Relaxed point defects in MgGaON (Pca21)

Each is one defect in a periodic cell, named by the atoms that it adds and removes. Nearby atoms may have rearranged, and its site needn't be the most stable one. Unless it was free, the lattice is the bulk crystal's, which may come from another functional.

F in place of one O atom (FGa16Mg16N16O15, charge +1), loosely relaxed in r2SCAN:
64
Lattice="-5.6048 -6.4433 5.1934 5.6048 -6.4433 5.1934 -5.6048 6.4433 5.1934" pbc="T T T"
Mg -0.54 -0.918 2.571
O -2.393 -0.834 3.199
N -2.296 -3.989 3.311
N 3.309 -3.996 3.305
N 0.511 -2.456 3.315
N -2.324 2.45 3.313
Mg -5.135 -5.621 5.16
Mg 0.468 -5.619 5.203
Ga -2.32 -3.95 5.226
Ga 3.261 -3.968 5.216
Ga -5.112 -2.478 5.215
Ga 0.481 -2.498 5.232
Mg -2.344 -0.822 5.2
Mg -5.137 0.825 5.194
Ga -2.329 2.486 5.241
Ga -5.12 3.955 5.234
O -3.248 -5.606 5.789
O 2.369 -5.605 5.79
O -6.03 -0.847 5.796
O -0.438 -0.846 5.782
O -3.236 0.845 5.786
O -6.033 5.619 5.798
N -6.131 -3.996 5.902
N -0.53 -3.991 5.913
N -3.33 -2.456 5.907
N -6.127 2.457 5.911
Ga -3.3 -8.937 7.826
Ga 2.298 -8.937 7.826
Mg -0.483 -7.272 7.79
Mg -3.192 -5.634 7.759
Mg 2.295 -5.628 7.786
Ga -0.507 -3.959 7.832
Ga -6.236 -3.733 7.754
Ga -3.301 -2.486 7.821
Mg -6.09 -0.776 7.794
Mg -0.508 -0.832 7.79
Mg -3.294 0.822 7.788
Ga -6.103 2.482 7.83
O -2.385 -7.293 8.392
F -5.117 -5.736 8.447
O 0.401 -5.604 8.388
O -7.992 -0.848 8.382
O -2.401 -0.845 8.384
O -5.185 0.854 8.398
N 0.502 -8.904 8.497
N -2.314 -3.992 8.51
N 0.485 -2.451 8.511
N -5.105 -2.441 8.506
Mg -2.323 -7.274 10.394
Ga -2.316 -3.949 10.431
Ga -5.124 -2.477 10.435
Mg -7.936 -0.826 10.382
Mg -2.337 -0.82 10.382
Mg -5.123 -5.631 10.524
O -3.223 -5.606 10.985
O -6.04 -0.841 10.982
N -3.325 -8.9 11.102
N -6.13 -3.987 11.086
N -8.929 -2.45 11.101
N -3.327 -2.45 11.101
Ga -3.34 -8.913 13.017
Mg -3.278 -5.621 12.992
Ga -6.11 -3.955 13.013
O -5.193 -5.609 13.549

F in place of one O atom (FGa16Mg16N16O15, charge -1), loosely relaxed in r2SCAN:
64
Lattice="-5.6048 -6.4433 5.1934 5.6048 -6.4433 5.1934 -5.6048 6.4433 5.1934" pbc="T T T"
Mg -0.444 -0.743 2.643
O -2.384 -0.832 3.188
N -2.305 -3.974 3.315
N 3.273 -3.994 3.287
N 0.473 -2.501 3.279
N -2.338 2.518 3.281
Mg -5.18 -5.565 5.232
Mg 0.458 -5.602 5.16
Ga -2.336 -3.926 5.229
Ga 3.248 -3.9 5.21
Ga 0.445 -2.462 5.204
Ga -5.153 -2.443 5.215
Mg -2.357 -0.806 5.189
Mg -5.145 0.844 5.17
Ga -2.326 2.512 5.185
Ga -5.136 3.979 5.224
O -3.248 -5.591 5.767
O 2.348 -5.569 5.774
N -6.182 -3.905 5.831
O -6.077 -0.793 5.753
O -0.492 -0.84 5.839
O -3.249 0.858 5.773
O -6.043 5.62 5.799
N -0.54 -3.982 5.9
N -3.349 -2.43 5.903
N -6.136 2.467 5.882
Mg -0.421 -7.257 7.743
Ga -3.317 -8.925 7.806
Ga 2.309 -8.921 7.812
Mg -3.262 -5.643 7.768
Mg 2.349 -5.584 7.78
Ga -6.068 -4.169 7.806
Ga -0.509 -3.943 7.821
Ga -3.351 -2.495 7.827
Mg -6.142 -0.858 7.755
Mg -0.535 -0.811 7.824
Mg -3.323 0.82 7.774
Ga -6.126 2.47 7.801
O -2.277 -7.322 8.295
O 0.433 -5.584 8.362
O -8.02 -0.82 8.403
O -2.427 -0.835 8.402
O -5.225 0.813 8.354
N 0.521 -8.882 8.484
N -2.314 -3.999 8.498
N -5.143 -2.469 8.468
N 0.469 -2.426 8.496
F -4.504 -6.512 8.99
Mg -2.388 -7.211 10.313
Ga -2.329 -3.938 10.424
Ga -5.132 -2.484 10.374
Mg -7.937 -0.819 10.395
Mg -2.345 -0.793 10.403
Mg -5.129 -5.615 10.554
O -6.026 -0.823 10.945
N -3.37 -8.837 11.073
O -3.204 -5.549 11.078
N -6.147 -3.96 11.109
N -8.947 -2.44 11.083
N -3.336 -2.432 11.084
Ga -3.332 -8.894 13.001
Mg -3.301 -5.603 13.047
Ga -6.133 -3.919 13.034
O -5.222 -5.587 13.584

F in place of one O atom (FGa16Mg16N16O15, atomic moments summing to 0.6 μB), loosely relaxed in r2SCAN:
64
Lattice="-5.6048 -6.4433 5.1934 5.6048 -6.4433 5.1934 -5.6048 6.4433 5.1934" pbc="T T T"
Mg -0.507 -0.88 2.593
O -2.39 -0.831 3.193
N -2.301 -3.977 3.311
N 3.284 -3.997 3.288
N 0.492 -2.497 3.302
N -2.367 2.515 3.307
Mg -5.159 -5.578 5.203
Mg 0.462 -5.615 5.184
Ga -2.327 -3.935 5.226
Ga 3.245 -3.927 5.204
Ga 0.458 -2.483 5.219
Ga -5.134 -2.45 5.211
Mg -2.347 -0.814 5.196
Mg -5.135 0.844 5.177
Ga -2.332 2.504 5.22
Ga -5.129 3.97 5.229
O -3.246 -5.598 5.786
O 2.359 -5.583 5.78
N -6.171 -3.924 5.843
O -6.039 -0.807 5.778
O -0.465 -0.848 5.821
O -3.241 0.85 5.778
O -6.041 5.629 5.801
N -0.536 -3.991 5.908
N -3.341 -2.443 5.901
N -6.131 2.466 5.899
Ga -3.311 -8.929 7.82
Ga 2.298 -8.929 7.814
Mg -0.444 -7.266 7.768
Mg -3.16 -5.658 7.763
Mg 2.328 -5.594 7.783
Ga -6.17 -3.948 7.782
Ga -0.506 -3.939 7.825
Ga -3.335 -2.49 7.821
Mg -6.118 -0.814 7.774
Mg -0.532 -0.813 7.814
Mg -3.315 0.82 7.778
Ga -6.113 2.464 7.818
O -2.314 -7.319 8.37
O 0.416 -5.588 8.372
O -8.01 -0.822 8.385
O -2.422 -0.838 8.392
O -5.209 0.827 8.38
N 0.512 -8.892 8.486
N -2.312 -3.989 8.504
N -5.131 -2.437 8.49
N 0.468 -2.424 8.507
F -4.757 -6.216 8.71
Mg -2.33 -7.252 10.373
Ga -2.321 -3.945 10.425
Ga -5.132 -2.487 10.404
Mg -7.939 -0.819 10.376
Mg -2.345 -0.803 10.387
Mg -5.11 -5.646 10.547
O -3.205 -5.589 11.03
O -6.04 -0.834 10.968
N -3.356 -8.861 11.085
N -6.136 -3.989 11.093
N -8.94 -2.434 11.097
N -3.331 -2.442 11.088
Ga -3.348 -8.887 13.006
Mg -3.292 -5.605 13.018
Ga -6.125 -3.937 13.022
O -5.207 -5.595 13.57

One Ga vacancy (Ga15Mg16N16O16, net moment 1 μB), relaxed in r2SCAN:
63
Lattice="-5.6048 -6.4433 5.1934 5.6048 -6.4433 5.1934 5.6048 6.4433 5.1934" pbc="T T T"
Ga 2.309 -2.48 2.629
Mg -0.457 -0.817 2.587
Mg 2.318 0.829 2.602
O 3.197 -0.842 3.18
N -2.265 -4.016 3.295
N 3.317 -3.985 3.31
N 0.517 -2.458 3.309
N 3.325 2.448 3.321
Mg 0.475 -5.635 5.195
Ga -2.283 -4.022 5.198
Ga 3.249 -3.938 5.218
Ga 0.485 -2.478 5.224
Mg 3.297 -0.819 5.195
Ga 3.308 2.468 5.236
O -3.199 -5.618 5.783
O 2.372 -5.599 5.779
O -0.43 -0.837 5.772
O 5.087 -0.684 5.792
O 2.356 0.858 5.773
O 5.204 5.615 5.779
N -0.505 -3.986 5.909
N 2.274 -2.449 5.909
N 5.098 2.492 5.907
N 4.975 -4.231 5.99
Mg 5.132 -0.832 7.696
Ga 2.387 -8.946 7.813
Mg 2.321 -5.607 7.779
Ga -0.488 -3.946 7.832
Ga 2.312 -2.478 7.829
Mg -0.495 -0.835 7.773
Mg 2.345 0.8 7.759
Mg 7.915 0.819 7.792
Ga 5.141 2.472 7.816
Mg -0.498 -7.228 7.855
Ga 5.112 -3.943 7.875
Ga 7.911 -2.495 7.871
N 0.548 -8.914 8.266
O 3.235 -7.282 8.358
O 0.433 -5.57 8.375
O 6.025 -5.593 8.397
O 3.226 -0.856 8.395
O 8.821 -0.841 8.397
O 6.027 0.838 8.397
N 3.31 -3.981 8.517
N 6.119 -2.45 8.509
N 0.515 -2.444 8.498
Mg 0.539 -12.089 10.336
Mg 3.273 -7.221 10.349
Mg 0.459 -5.621 10.394
Mg 6.08 -5.614 10.392
Ga 3.277 -3.948 10.431
Ga 0.495 -2.477 10.416
Ga 6.097 -2.476 10.446
Mg 3.31 -0.846 10.388
Mg 8.903 -0.812 10.394
O 2.382 -5.585 10.984
O 5.193 -0.844 11.015
N 5.077 -3.983 11.094
N 7.908 -2.456 11.086
N 2.284 -2.449 11.102
N 2.532 -8.92 11.168
Ga 5.098 -3.998 13.015
O 6.035 -5.615 13.548
